Relaxed structures from a DFT study of these cases, among others:
- the reaction Ga(NMe2)* + F* + HNMe2(g) → Ga(NMe2)2* + HF(g) at a top Ga atom (originally bonded to 5 F) on GaF3(01-12) at its fivefold site
- the reaction Ga(NMe2)2* + F* → Ga vacancy + GaF(NMe2)2(g) at a top Ga atom (originally bonded to 5 F) on GaF3(01-12) at its fivefold site
- the reaction Ga* + 3 F* → Ga vacancy + GaF3(g) at a top Ga atom (originally bonded to 5 F) on GaF3(01-12) at its fivefold site
- the reaction Ga* + 3 F* + 2 HNMe2(g) → Ga vacancy + GaF(NMe2)2(g) + 2 HF(g) at a top Ga atom (originally bonded to 5 F) on GaF3(01-12) at its fivefold site
- the vacancy left by removing a top Ga atom (originally bonded to 5 F) and 3 F on GaF3(01-12) at its fivefold site
- the etch reaction GaF3(s) + 2 HNMe2(g) → GaF(NMe2)2(g) + 2 HF(g) of bulk GaF3 (R-3c)
- gaseous GaF(NMe2)2
- the reaction Ga(NMe2)* + F* + Ga(NMe2)3(g) → Ga(NMe2)2* + GaF(NMe2)2(g) at a top Ga atom (originally bonded to 5 F) on GaF3(01-12) at its fivefold site

They can include metastable forms and reference structures, such as a clean host or a free molecule. Learned potentials proposed many of the starting structures, and made any amorphous part.

A slab (C4F142Ga48H12N2), relaxed in r2SCAN+rVV10 with the first 56 atoms held:
208
Lattice="14.2072 0 0 0.9766 14.1736 0 0 0 30" pbc="T T F"
F 6.819 0.623 6
F 13.922 0.623 6
F 3.511 4.167 6.001
F 10.614 4.166 6
F 7.306 7.71 6
F 14.411 7.71 6
F 3.999 11.253 6
F 11.103 11.253 6
F 2.131 0.551 7.268
F 9.235 0.551 7.268
F 4.355 1.89 7.332
F 11.459 1.89 7.331
F 5.927 4.095 7.269
F 13.031 4.095 7.268
F 1.047 5.433 7.332
F 8.151 5.433 7.331
F 2.62 7.638 7.269
F 9.723 7.638 7.268
F 4.843 8.977 7.332
F 11.947 8.977 7.331
F 6.415 11.182 7.269
F 13.519 11.181 7.269
F 1.536 12.52 7.332
F 8.639 12.52 7.331
Ga 0.254 0.226 7.605
Ga 7.357 0.226 7.605
Ga 4.05 3.77 7.606
Ga 11.153 3.77 7.605
Ga 0.742 7.313 7.606
Ga 7.846 7.313 7.605
Ga 4.538 10.857 7.606
Ga 11.642 10.857 7.605
Ga 3.792 0.278 8.02
Ga 10.896 0.278 8.02
Ga 0.484 3.821 8.02
Ga 7.588 3.821 8.02
Ga 4.28 7.365 8.02
Ga 11.384 7.365 8.02
Ga 0.973 10.908 8.02
Ga 8.076 10.908 8.02
F 7.137 2.047 8.249
F 14.241 2.047 8.249
F 2.252 3.317 8.225
F 9.355 3.317 8.225
F 3.829 5.591 8.25
F 10.933 5.591 8.249
F 6.048 6.86 8.226
F 13.151 6.86 8.225
F 7.626 9.134 8.249
F 14.729 9.134 8.25
F 2.74 10.403 8.226
F 9.844 10.403 8.225
F 4.318 12.678 8.249
F 11.421 12.678 8.249
F 6.536 13.947 8.225
F 13.639 13.947 8.225
F 4.574 3.448 9.47
F 11.683 3.429 9.456
F 1.223 7.039 9.524
F 8.361 6.989 9.477
F 5.07 10.539 9.464
F 12.163 10.52 9.455
F 1.762 14.084 9.462
F 8.857 14.074 9.465
F 3.426 0.88 9.713
F 10.515 0.882 9.706
F 7.22 4.425 9.712
F 14.317 4.392 9.716
F 3.952 7.965 9.717
F 10.951 7.985 9.684
F 7.702 11.511 9.71
F 14.797 11.527 9.7
F 9.575 4.419 10.849
F 11.903 5.775 10.838
F 13.329 7.989 10.791
F 2.959 11.541 10.841
F 10.048 11.508 10.842
F 12.392 12.871 10.85
F 5.777 0.886 10.862
F 12.873 0.885 10.853
F 1.022 2.247 10.915
F 8.124 2.238 10.871
F 2.471 4.416 10.884
F 4.838 5.78 10.888
F 6.276 7.969 10.944
F 8.608 9.329 10.875
F 1.514 9.35 10.865
F 5.31 12.876 10.88
Ga 0.474 0.463 11.21
Ga 7.577 0.464 11.215
Ga 4.276 4.016 11.223
Ga 11.382 3.997 11.198
Ga 8.083 7.549 11.233
Ga 4.748 11.097 11.215
Ga 11.856 11.091 11.195
Ga 0.932 7.59 11.36
Ga 11.637 7.568 11.399
Ga 4.032 0.472 11.481
Ga 11.132 0.465 11.465
Ga 0.721 4.028 11.499
Ga 7.833 4.012 11.472
Ga 4.5 7.554 11.506
Ga 1.209 11.092 11.456
Ga 8.309 11.101 11.476
F 2.224 0.054 11.831
F 9.322 0.051 11.828
F 10.837 2.291 11.832
F 6.03 3.591 11.831
F 13.113 3.583 11.848
F 14.59 5.813 11.836
F 2.725 7.111 11.831
F 9.848 7.145 11.838
F 4.222 9.396 11.84
F 11.318 9.382 11.834
F 6.506 10.69 11.834
F 13.592 10.703 11.82
F 0.914 12.93 11.825
F 8.027 12.93 11.847
F 3.754 2.301 11.852
F 7.565 5.839 11.862
F 0.095 1.081 12.98
F 7.215 1.104 12.992
F 3.918 4.645 13.007
F 11.006 4.627 12.97
F 14.726 8.121 13.02
F 7.855 8.2 13.028
F 4.398 11.748 12.988
F 11.442 11.752 12.953
F 4.59 0.138 13.239
F 11.654 0.086 13.22
F 8.398 3.655 13.225
F 12.157 7.141 13.173
F 1.794 10.807 13.195
F 8.862 10.772 13.24
F 1.239 3.757 13.294
F 5.036 7.207 13.264
F 2.493 1 14.428
F 11.956 2.379 14.401
F 6.314 4.551 14.416
F 8.749 5.969 14.431
F 5.328 9.515 14.423
F 12.332 9.505 14.395
F 13.837 11.632 14.395
F 9.584 1.003 14.477
F 4.864 2.443 14.519
F 6.765 11.636 14.481
F 2.069 13.033 14.485
F 9.136 13.065 14.496
Ga 0.689 0.642 14.65
Ga 11.549 4.157 14.642
F 13.347 4.51 14.613
Ga 12.045 11.336 14.613
Ga 7.777 0.695 14.68
Ga 4.505 4.247 14.687
Ga 8.329 7.742 14.73
F 2.952 7.948 14.73
Ga 4.951 11.296 14.671
F 1.192 6.062 14.931
Ga 12.063 7.665 14.938
F 10.193 8.065 14.975
Ga 1.461 11.259 15.028
Ga 11.4 0.64 15.077
Ga 4.278 0.659 15.092
Ga 8.094 4.217 15.061
Ga 4.756 7.759 15.126
Ga 8.558 11.302 15.093
Ga 0.972 4.17 15.178
F 13.243 0.177 15.337
F 11.381 5.874 15.341
F 6.673 7.27 15.311
F 0.961 9.471 15.267
F 6.14 0.244 15.389
F 0.518 2.293 15.4
F 7.627 2.374 15.438
F 9.936 3.727 15.386
F 2.842 3.83 15.378
F 8.137 9.441 15.429
F 3.317 10.852 15.398
F 10.435 10.875 15.391
F 4.811 12.977 15.429
F 11.903 12.981 15.44
F 4.42 5.869 15.537
Ga 1.279 7.714 15.877
N 13.332 7.747 16.355
H 13.378 9.89 16.556
F 1.03 11.795 16.642
F 3.905 1.204 16.704
F 11.092 1.247 16.682
F 7.79 4.832 16.664
F 8.251 11.825 16.726
F 4.807 8.397 16.754
F 0.651 4.34 16.895
H 13.256 5.677 16.896
C 13.108 9.01 17.131
C 13.102 6.648 17.345
H 12.071 9.079 17.473
N 1.879 7.708 17.592
H 2.313 5.646 17.682
H 12.095 6.713 17.765
H 1.736 9.816 17.77
H 13.756 8.983 18.006
H 13.839 6.768 18.138
C 2.569 6.575 18.188
H 3.657 6.708 18.171
C 2.203 8.961 18.26
H 3.283 9.138 18.289
H 2.262 6.467 19.237
H 1.836 8.932 19.296

A slab (C4F142Ga48H12N2), relaxed in r2SCAN+rVV10 with the first 56 atoms held:
208
Lattice="14.2072 0 0 0.9766 14.1736 0 0 0 30" pbc="T T F"
F 6.819 0.623 6
F 13.922 0.623 6
F 3.511 4.167 6.001
F 10.614 4.166 6
F 7.306 7.71 6
F 14.411 7.71 6
F 3.999 11.253 6
F 11.103 11.253 6
F 2.131 0.551 7.268
F 9.235 0.551 7.268
F 4.355 1.89 7.332
F 11.459 1.89 7.331
F 5.927 4.095 7.269
F 13.031 4.095 7.268
F 1.047 5.433 7.332
F 8.151 5.433 7.331
F 2.62 7.638 7.269
F 9.723 7.638 7.268
F 4.843 8.977 7.332
F 11.947 8.977 7.331
F 6.415 11.182 7.269
F 13.519 11.181 7.269
F 1.536 12.52 7.332
F 8.639 12.52 7.331
Ga 0.254 0.226 7.605
Ga 7.357 0.226 7.605
Ga 4.05 3.77 7.606
Ga 11.153 3.77 7.605
Ga 0.742 7.313 7.606
Ga 7.846 7.313 7.605
Ga 4.538 10.857 7.606
Ga 11.642 10.857 7.605
Ga 3.792 0.278 8.02
Ga 10.896 0.278 8.02
Ga 0.484 3.821 8.02
Ga 7.588 3.821 8.02
Ga 4.28 7.365 8.02
Ga 11.384 7.365 8.02
Ga 0.973 10.908 8.02
Ga 8.076 10.908 8.02
F 7.137 2.047 8.249
F 14.241 2.047 8.249
F 2.252 3.317 8.225
F 9.355 3.317 8.225
F 3.829 5.591 8.25
F 10.933 5.591 8.249
F 6.048 6.86 8.226
F 13.151 6.86 8.225
F 7.626 9.134 8.249
F 14.729 9.134 8.25
F 2.74 10.403 8.226
F 9.844 10.403 8.225
F 4.318 12.678 8.249
F 11.421 12.678 8.249
F 6.536 13.947 8.225
F 13.639 13.947 8.225
F 4.573 3.448 9.472
F 11.67 3.439 9.466
F 1.214 7.035 9.524
F 8.357 6.982 9.464
F 5.081 10.526 9.451
F 12.175 10.529 9.456
F 1.757 14.079 9.472
F 8.863 14.074 9.465
F 3.427 0.881 9.712
F 10.534 0.88 9.713
F 7.218 4.414 9.715
F 14.327 4.387 9.722
F 3.927 7.976 9.707
F 10.982 7.97 9.699
F 7.708 11.515 9.709
F 14.781 11.555 9.686
F 13.331 7.989 10.842
F 1.528 9.355 10.788
F 2.967 11.532 10.828
F 10.062 11.524 10.841
F 5.784 0.882 10.858
F 12.893 0.865 10.891
F 8.126 2.235 10.884
F 2.468 4.405 10.874
F 9.565 4.415 10.868
F 4.831 5.778 10.901
F 11.899 5.777 10.862
F 6.248 7.962 10.889
F 8.602 9.328 10.861
F 5.328 12.873 10.852
F 12.412 12.875 10.862
F 1.011 2.224 10.954
Ga 0.489 0.44 11.232
Ga 7.585 0.459 11.217
Ga 4.267 4.009 11.229
Ga 11.376 4.007 11.219
Ga 8.06 7.548 11.211
Ga 4.765 11.099 11.187
Ga 11.864 11.093 11.198
Ga 0.933 7.596 11.359
Ga 1.21 11.068 11.404
Ga 4.045 0.466 11.474
Ga 11.139 0.468 11.48
Ga 0.718 4.031 11.507
Ga 7.824 4.01 11.484
Ga 4.49 7.56 11.482
Ga 11.625 7.565 11.455
Ga 8.326 11.097 11.471
F 2.244 0.022 11.82
F 9.331 0.044 11.829
F 10.844 2.291 11.847
F 6.018 3.585 11.834
F 13.113 3.573 11.833
F 2.728 7.107 11.814
F 9.809 7.143 11.815
F 4.229 9.406 11.838
F 11.306 9.402 11.821
F 6.514 10.683 11.819
F 13.611 10.707 11.831
F 8.035 12.924 11.848
F 3.752 2.286 11.853
F 0.402 5.825 11.863
F 7.537 5.838 11.851
F 0.957 12.887 11.855
F 7.203 1.09 12.992
F 3.903 4.629 13.014
F 10.987 4.627 12.992
F 7.695 8.194 12.975
F 0.665 8.269 12.997
F 4.414 11.767 12.954
F 11.501 11.784 12.96
F 0.115 0.943 13.051
F 4.595 0.112 13.235
F 11.677 0.132 13.246
F 8.353 3.657 13.247
F 12.147 7.175 13.204
F 1.808 10.749 13.171
F 8.919 10.756 13.217
F 1.281 3.683 13.262
F 4.951 7.252 13.28
F 12.376 9.546 14.321
F 6.849 11.664 14.334
F 2.456 0.747 14.446
F 9.581 1.039 14.403
F 13.376 4.562 14.391
F 10.076 8.094 14.407
F 4.796 2.408 14.506
F 11.966 2.436 14.534
F 6.259 4.506 14.483
F 8.68 5.958 14.464
F 5.403 9.512 14.459
F 9.177 13.073 14.514
Ga 8.286 7.759 14.648
Ga 5.07 11.314 14.594
Ga 12.055 11.324 14.626
F 13.91 11.593 14.557
Ga 7.786 0.695 14.676
Ga 4.447 4.226 14.708
Ga 11.592 4.252 14.676
Ga 0.652 0.597 14.757
F 1.508 5.988 14.759
F 2.902 8.127 14.909
Ga 11.899 7.763 15.011
Ga 1.508 11.019 14.967
F 1.9 12.903 15.025
Ga 4.287 0.628 15.094
Ga 11.347 0.69 15.088
Ga 0.959 4.24 15.109
Ga 8.083 4.213 15.097
Ga 4.78 7.762 15.131
Ga 8.597 11.284 15.073
F 3.404 10.869 15.248
F 6.649 7.276 15.311
F 13.732 7.546 15.35
F 6.148 0.247 15.39
F 13.185 0.244 15.449
F 0.599 2.29 15.401
F 2.826 3.785 15.45
F 9.947 3.799 15.383
F 11.464 5.924 15.447
F 8.129 9.437 15.409
F 10.439 10.879 15.397
F 11.934 12.977 15.418
F 7.648 2.355 15.461
F 4.354 5.905 15.486
F 4.919 12.923 15.466
Ga 1.33 7.653 15.912
N 1.139 9.795 16.381
H 13.206 9.825 16.361
F 11.492 8.363 16.613
F 3.857 1.152 16.7
F 10.918 1.155 16.712
F 0.359 4.43 16.742
F 7.729 4.784 16.704
F 8.156 11.822 16.671
F 4.753 8.366 16.781
C 14.03 10.072 17.02
H 3.134 9.648 17.175
H 13.964 11.112 17.355
C 2.159 10.015 17.471
N 1.429 7.086 17.637
H 3.492 6.651 17.707
H 2.217 11.077 17.729
H 13.53 7.215 17.864
H 13.925 9.429 17.892
H 2.43 5.279 18.124
C 2.56 6.369 18.193
H 1.834 9.447 18.339
C 14.411 6.834 18.383
H 14.255 5.763 18.544
H 2.666 6.621 19.256
H 14.462 7.324 19.368

A slab (C4F142Ga48H12N2), relaxed in r2SCAN+rVV10 with the first 56 atoms held:
208
Lattice="14.2072 0 0 0.9766 14.1736 0 0 0 30" pbc="T T F"
F 6.819 0.623 6
F 13.922 0.623 6
F 3.511 4.167 6.001
F 10.614 4.166 6
F 7.306 7.71 6
F 14.411 7.71 6
F 3.999 11.253 6
F 11.103 11.253 6
F 2.131 0.551 7.268
F 9.235 0.551 7.268
F 4.355 1.89 7.332
F 11.459 1.89 7.331
F 5.927 4.095 7.269
F 13.031 4.095 7.268
F 1.047 5.433 7.332
F 8.151 5.433 7.331
F 2.62 7.638 7.269
F 9.723 7.638 7.268
F 4.843 8.977 7.332
F 11.947 8.977 7.331
F 6.415 11.182 7.269
F 13.519 11.181 7.269
F 1.536 12.52 7.332
F 8.639 12.52 7.331
Ga 0.254 0.226 7.605
Ga 7.357 0.226 7.605
Ga 4.05 3.77 7.606
Ga 11.153 3.77 7.605
Ga 0.742 7.313 7.606
Ga 7.846 7.313 7.605
Ga 4.538 10.857 7.606
Ga 11.642 10.857 7.605
Ga 3.792 0.278 8.02
Ga 10.896 0.278 8.02
Ga 0.484 3.821 8.02
Ga 7.588 3.821 8.02
Ga 4.28 7.365 8.02
Ga 11.384 7.365 8.02
Ga 0.973 10.908 8.02
Ga 8.076 10.908 8.02
F 7.137 2.047 8.249
F 14.241 2.047 8.249
F 2.252 3.317 8.225
F 9.355 3.317 8.225
F 3.829 5.591 8.25
F 10.933 5.591 8.249
F 6.048 6.86 8.226
F 13.151 6.86 8.225
F 7.626 9.134 8.249
F 14.729 9.134 8.25
F 2.74 10.403 8.226
F 9.844 10.403 8.225
F 4.318 12.678 8.249
F 11.421 12.678 8.249
F 6.536 13.947 8.225
F 13.639 13.947 8.225
F 4.585 3.448 9.472
F 11.642 3.455 9.474
F 8.35 6.996 9.486
F 1.227 7.05 9.522
F 5.068 10.538 9.467
F 12.164 10.519 9.455
F 1.769 14.061 9.452
F 8.854 14.075 9.468
F 3.435 0.875 9.718
F 10.511 0.875 9.705
F 7.227 4.421 9.718
F 14.317 4.434 9.685
F 3.957 7.963 9.72
F 10.955 7.976 9.689
F 7.697 11.509 9.712
F 14.796 11.519 9.705
F 12.882 0.859 10.841
F 1.053 2.218 10.837
F 13.331 7.99 10.809
F 2.955 11.532 10.846
F 10.042 11.512 10.839
F 12.394 12.865 10.842
F 5.781 0.885 10.874
F 8.124 2.242 10.884
F 2.489 4.404 10.852
F 9.571 4.434 10.896
F 4.841 5.78 10.906
F 11.912 5.772 10.89
F 1.502 9.343 10.896
F 8.599 9.332 10.886
F 5.311 12.872 10.891
F 6.269 7.973 10.975
Ga 0.482 0.457 11.193
Ga 7.584 0.467 11.22
Ga 4.282 4.011 11.23
Ga 8.081 7.549 11.247
Ga 4.746 11.094 11.216
Ga 11.85 11.093 11.193
Ga 11.376 3.992 11.26
Ga 0.722 3.996 11.425
Ga 0.926 7.576 11.366
Ga 11.631 7.568 11.408
Ga 4.038 0.471 11.49
Ga 11.135 0.459 11.459
Ga 7.832 4.018 11.487
Ga 4.495 7.551 11.511
Ga 1.202 11.093 11.461
Ga 8.306 11.106 11.479
F 13.135 3.469 11.703
F 2.229 0.049 11.833
F 9.324 0.035 11.826
F 10.817 2.264 11.831
F 6.029 3.596 11.848
F 0.433 5.782 11.8
F 2.725 7.11 11.834
F 9.84 7.15 11.847
F 4.22 9.393 11.848
F 11.306 9.394 11.823
F 6.502 10.691 11.842
F 13.586 10.709 11.832
F 0.924 12.933 11.833
F 3.761 2.298 11.862
F 7.547 5.845 11.873
F 8.023 12.933 11.853
F 11.432 11.775 12.949
F 0.118 1.107 12.969
F 7.218 1.112 13.001
F 11.052 4.549 13.039
F 3.917 4.647 13.025
F 7.847 8.211 13.045
F 4.387 11.742 12.993
F 14.737 8.045 13.055
F 11.692 0.073 13.207
F 1.314 3.635 13.178
F 12.141 7.226 13.188
F 1.782 10.805 13.204
F 8.864 10.789 13.249
F 4.598 0.142 13.255
F 8.367 3.662 13.251
F 4.966 7.199 13.303
F 13.435 4.739 13.858
F 12.077 2.38 14.319
F 2.503 0.97 14.42
F 9.614 1.017 14.419
F 8.734 5.995 14.425
F 5.264 9.486 14.443
F 12.315 9.564 14.393
F 13.837 11.666 14.405
F 6.75 11.607 14.475
F 2.07 13.037 14.473
F 9.127 13.088 14.519
Ga 0.708 0.653 14.631
F 4.716 2.462 14.601
F 6.276 4.469 14.565
Ga 12.035 11.398 14.615
Ga 7.807 0.725 14.683
Ga 11.809 4.184 14.746
Ga 4.413 4.26 14.736
Ga 4.938 11.279 14.671
F 2.837 7.789 14.831
Ga 8.309 7.752 14.75
Ga 0.686 4.162 14.919
Ga 11.431 0.71 15.031
Ga 12.062 7.735 14.957
F 10.179 8.078 15.031
Ga 1.453 11.289 15.03
Ga 4.276 0.632 15.119
Ga 8.18 4.221 15.084
Ga 4.7 7.731 15.149
Ga 8.55 11.315 15.097
F 10.068 3.801 15.345
F 2.611 4.009 15.343
F 11.53 5.943 15.33
F 6.639 7.297 15.331
F 0.966 9.498 15.281
F 13.287 0.235 15.359
F 6.147 0.304 15.395
F 0.644 2.335 15.417
F 0.935 5.947 15.398
F 8.126 9.455 15.441
F 3.301 10.854 15.407
F 10.431 10.928 15.41
F 4.822 12.953 15.445
F 11.926 13.042 15.436
F 7.721 2.375 15.492
F 4.406 5.851 15.625
Ga 1.206 7.788 16.009
F 13.238 4.029 16.063
N 13.295 7.888 16.421
H 13.366 10.037 16.523
F 11.111 1.311 16.635
F 3.85 1.132 16.736
F 7.91 4.861 16.684
F 1.041 11.814 16.655
F 8.215 11.837 16.726
F 4.709 8.383 16.772
H 13.208 5.848 17.06
C 13.073 9.188 17.132
H 12.031 9.284 17.45
C 13.033 6.838 17.457
N 1.8 7.747 17.728
H 2.098 5.662 17.754
H 12.003 6.902 17.815
H 1.792 9.853 17.924
H 13.705 9.2 18.021
H 3.535 6.604 18.192
C 2.44 6.563 18.269
H 13.72 7.022 18.283
C 2.216 8.969 18.403
H 3.305 9.083 18.411
H 2.184 6.452 19.331
H 1.865 8.953 19.444

A slab (C4F142Ga48H12N2), relaxed in r2SCAN+rVV10 with the first 56 atoms held:
208
Lattice="14.2072 0 0 0.9766 14.1736 0 0 0 30" pbc="T T F"
F 6.819 0.623 6
F 13.922 0.623 6
F 3.511 4.167 6.001
F 10.614 4.166 6
F 7.306 7.71 6
F 14.411 7.71 6
F 3.999 11.253 6
F 11.103 11.253 6
F 2.131 0.551 7.268
F 9.235 0.551 7.268
F 4.355 1.89 7.332
F 11.459 1.89 7.331
F 5.927 4.095 7.269
F 13.031 4.095 7.268
F 1.047 5.433 7.332
F 8.151 5.433 7.331
F 2.62 7.638 7.269
F 9.723 7.638 7.268
F 4.843 8.977 7.332
F 11.947 8.977 7.331
F 6.415 11.182 7.269
F 13.519 11.181 7.269
F 1.536 12.52 7.332
F 8.639 12.52 7.331
Ga 0.254 0.226 7.605
Ga 7.357 0.226 7.605
Ga 4.05 3.77 7.606
Ga 11.153 3.77 7.605
Ga 0.742 7.313 7.606
Ga 7.846 7.313 7.605
Ga 4.538 10.857 7.606
Ga 11.642 10.857 7.605
Ga 3.792 0.278 8.02
Ga 10.896 0.278 8.02
Ga 0.484 3.821 8.02
Ga 7.588 3.821 8.02
Ga 4.28 7.365 8.02
Ga 11.384 7.365 8.02
Ga 0.973 10.908 8.02
Ga 8.076 10.908 8.02
F 7.137 2.047 8.249
F 14.241 2.047 8.249
F 2.252 3.317 8.225
F 9.355 3.317 8.225
F 3.829 5.591 8.25
F 10.933 5.591 8.249
F 6.048 6.86 8.226
F 13.151 6.86 8.225
F 7.626 9.134 8.249
F 14.729 9.134 8.25
F 2.74 10.403 8.226
F 9.844 10.403 8.225
F 4.318 12.678 8.249
F 11.421 12.678 8.249
F 6.536 13.947 8.225
F 13.639 13.947 8.225
F 4.573 3.444 9.463
F 11.685 3.44 9.454
F 8.376 6.981 9.451
F 5.065 10.525 9.458
F 12.172 10.528 9.455
F 1.757 14.08 9.461
F 8.859 14.071 9.46
F 1.201 7.053 9.565
F 3.427 0.886 9.708
F 10.51 0.893 9.699
F 7.209 4.428 9.706
F 14.334 4.411 9.723
F 3.903 7.966 9.71
F 11.028 7.992 9.699
F 7.697 11.516 9.705
F 14.815 11.465 9.726
F 12.874 0.897 10.84
F 9.564 4.429 10.83
F 11.91 5.793 10.836
F 6.255 7.968 10.832
F 10.049 11.525 10.827
F 5.308 12.87 10.849
F 12.394 12.88 10.838
F 5.777 0.882 10.853
F 1.021 2.249 10.89
F 8.119 2.242 10.862
F 2.464 4.425 10.883
F 4.831 5.781 10.87
F 8.604 9.33 10.852
F 2.947 11.503 10.879
F 13.384 8.008 11.017
F 1.5 9.313 10.984
Ga 0.471 0.467 11.214
Ga 7.578 0.465 11.208
Ga 4.269 4.009 11.211
Ga 11.373 4.017 11.194
Ga 8.054 7.553 11.19
Ga 4.757 11.096 11.2
Ga 11.853 11.104 11.195
Ga 0.971 7.561 11.434
Ga 11.612 7.568 11.45
Ga 4.033 0.466 11.475
Ga 11.134 0.48 11.453
Ga 0.721 4.017 11.511
Ga 7.828 4.015 11.465
Ga 4.517 7.557 11.468
Ga 1.203 11.092 11.517
Ga 8.318 11.102 11.465
F 2.228 0.044 11.81
F 9.324 0.057 11.816
F 3.748 2.296 11.843
F 10.836 2.307 11.821
F 6.022 3.592 11.821
F 13.109 3.602 11.835
F 7.534 5.844 11.836
F 9.798 7.137 11.79
F 4.244 9.388 11.843
F 11.29 9.401 11.809
F 6.512 10.679 11.816
F 8.029 12.927 11.843
F 15.096 12.926 11.797
F 0.413 5.824 11.908
F 2.752 7.098 11.867
F 13.58 10.71 11.855
F 7.665 8.198 12.95
F 0.117 1.089 12.971
F 7.218 1.101 12.98
F 10.966 4.649 12.954
F 3.916 4.651 12.981
F 4.421 11.753 12.96
F 11.455 11.779 12.951
F 4.6 0.112 13.221
F 11.659 0.115 13.2
F 8.385 3.663 13.216
F 12.101 7.144 13.187
F 5.054 7.238 13.238
F 8.893 10.747 13.215
F 1.249 3.682 13.285
F 0.791 8.111 13.278
F 1.703 10.7 13.27
F 2.044 13.002 14.183
F 10.039 8.158 14.313
F 12.331 9.524 14.312
F 9.597 1.031 14.441
F 4.904 2.414 14.434
F 11.955 2.427 14.436
F 6.312 4.55 14.414
F 8.709 5.972 14.448
F 6.831 11.673 14.365
F 2.521 0.923 14.471
F 13.338 4.578 14.473
F 5.412 9.531 14.494
F 13.851 11.617 14.537
F 9.176 13.059 14.49
Ga 0.698 0.562 14.644
Ga 4.512 4.213 14.645
Ga 11.556 4.227 14.626
F 1.523 5.977 14.638
Ga 8.272 7.766 14.614
Ga 5.044 11.348 14.623
Ga 12.039 11.338 14.614
Ga 7.802 0.689 14.661
F 3.026 8.117 14.757
Ga 11.776 7.753 14.97
Ga 4.316 0.672 15.087
Ga 11.401 0.67 15.058
Ga 8.098 4.211 15.067
Ga 4.847 7.753 15.091
Ga 1.504 11.32 15.124
Ga 8.588 11.287 15.068
Ga 0.967 4.186 15.153
Ga 1.201 7.806 15.239
F 13.213 0.158 15.283
F 6.68 7.245 15.32
F 13.568 7.374 15.295
F 3.408 10.927 15.301
F 6.174 0.231 15.372
F 0.549 2.212 15.399
F 7.638 2.365 15.426
F 2.909 3.762 15.391
F 9.937 3.751 15.366
F 4.405 5.891 15.434
F 11.343 5.903 15.401
F 8.12 9.429 15.405
F 10.432 10.866 15.392
F 11.875 12.999 15.406
F 4.907 12.989 15.457
N 1.103 9.644 16.155
H 13.17 9.772 16.217
F 1.436 12.461 16.507
H 0.623 4.352 16.633
F 11.413 8.279 16.612
F 11.077 1.223 16.682
F 4.012 1.264 16.7
F 7.741 4.783 16.676
F 8.176 11.807 16.681
F 4.803 8.271 16.778
H 3.087 9.322 16.939
C 14.024 9.911 16.862
H 2.791 5.498 17.151
N 1.257 6.894 17.165
C 2.12 9.675 17.269
H 14.041 10.921 17.276
H 13.439 7.05 17.451
H 3.292 7.114 17.64
H 2.211 10.696 17.638
C 2.499 6.375 17.728
H 13.898 9.216 17.692
C 14.398 6.724 17.835
H 1.769 9.054 18.091
H 2.36 6.085 18.77
H 14.434 6.24 18.811
